Tetragonal LuMgAlC2 from first principles

LuMgAlC2 was built from ScCdInC2 (P-4m2; itself a randomly generated crystal) by replacing In by Al, then replacing Sc by Lu, then replacing Cd by Mg.

Method
PBE: plane-wave DFT (VASP), gave the structure
PET-OMAD-S: machine-learned potential, relaxed for itself

Computing times, on virtual CPUs of a shared server
Method | k-points | One run
PBE (VASP) | 10×10×7 | 49 s on 1 CPU
PET-OMAD-S | n/a | under 1 s on 1 CPU
One run is the wall time to compute the 5-atom cell from scratch, at fixed geometry with those k-points, plus any analysis of its bands, orbitals and charges, which differs between methods.

The formation energy's elemental references include diamond-cubic C.

Structure
The crystal is tetragonal (P-4m2). Its primitive cell in fractional coordinates:
a, b, c = 3.668, 3.668, 5.594 Å; α, β, γ = 90°, 90°, 90°
C 0 0.5 0.2869
C 0.5 0 0.7131
Lu 0 0 0
Mg 0 0 0.5
Al 0.5 0.5 0.5

Stability
At 0 K, PET-OMAD-S finds no imaginary vibration in a supercell of 40 atoms. In PBE it is unstable against its elements.

Properties
Band gap (eV): PBE gives 0.39
Formation energy (eV/atom): PBE gives 0.024, PET-OMAD-S gives 0.142
Volume per atom (Å³): PBE gives 15.05, PET-OMAD-S gives 14.76
Bulk modulus (GPa): PET-OMAD-S gives 116
Harmonic-mean electron mass (m_e): PBE gives 0.278
Harmonic-mean hole mass (m_e): PBE gives 0.75

In PBE the gap is indirect; the valence edge is mainly C p.